Relaxed crystal structures

ThIr2 (I-42d), relaxed in r2SCAN:
{"group": "I-42d", "cell": {"a": 5.421, "c": 7.697}, "sites": [["Th", "4b", 0, 0, 0.5], ["Ir", "8d", 0.0232, 0.25, 0.125]]}

La2Th (I4/mmm), relaxed in r2SCAN:
{"group": "I4/mmm", "cell": {"a": 3.618, "c": 16.181}, "sites": [["Th", "2a", 0, 0, 0], ["La", "4e", 0, 0, 0.3476]]}

La4Th (I4/m), relaxed in r2SCAN:
{"group": "I4/m", "cell": {"a": 8.247, "c": 5.223}, "sites": [["Th", "2a", 0, 0, 0], ["La", "8h", 0.2122, 0.3927, 0]]}

La4Th (I4/mmm), relaxed in r2SCAN:
{"group": "I4/mmm", "cell": {"a": 3.647, "c": 27.045}, "sites": [["Th", "2a", 0, 0, 0], ["La", "4e", 0, 0, 0.4087], ["La", "4e", 0, 0, 0.2015]]}

La4Th (P-3m1), relaxed in r2SCAN:
{"group": "P-3m1", "cell": {"a": 3.709, "c": 15.221}, "sites": [["Th", "1a", 0, 0, 0], ["La", "2d", "1/3", "2/3", 0.1886], ["La", "2d", "1/3", "2/3", 0.5976]]}
